Relaxed crystal structures

TlHg5Br11 (C2/m), relaxed in r2SCAN+rVV10:
{"group": "C2/m", "cell": {"a": 12.011, "b": 14.781, "c": 6.728, "beta": 117.84}, "sites": [["Tl", "2a", 0, 0, 0], ["Hg", "2b", 0, 0.5, 0], ["Hg", "8j", 0.1856, 0.1673, 0.6851], ["Br", "2c", 0, 0, 0.5], ["Br", "4i", 0.3515, 0, 0.5956], ["Br", "8j", 0.0754, 0.2209, 0.2912], ["Br", "8j", 0.205, 0.3774, 0.9163]]}

Tl2HgO2 (R-3m), relaxed in r2SCAN+rVV10:
{"group": "R-3m", "cell": {"a": 3.612, "c": 29.787}, "sites": [["Hg", "3a", 0, 0, 0], ["O", "6c", 0, 0, 0.0661], ["Tl", "6c", 0, 0, 0.2228]]}

Tl2HgO2 (C2/m), relaxed in r2SCAN+rVV10:
{"group": "C2/m", "cell": {"a": 12.557, "b": 3.612, "c": 5.341, "beta": 118.09}, "sites": [["Hg", "2a", 0, 0, 0], ["O", "4i", 0.1427, 0, 0.9318], ["Tl", "4i", 0.3369, 0, 0.3494]]}

Tl2Hg3O4 (C2/c), relaxed in r2SCAN+rVV10:
{"group": "C2/c", "cell": {"a": 9.929, "b": 6.173, "c": 12.774, "beta": 119.41}, "sites": [["Tl", "8f", 0.404, 0.2597, 0.4501], ["Hg", "4e", 0, 0.271, 0.25], ["Hg", "8f", 0.19, 0.7706, 0.3489], ["O", "8f", 0.2076, 0.4777, 0.2896], ["O", "8f", 0.1702, 1.0648, 0.4069]]}
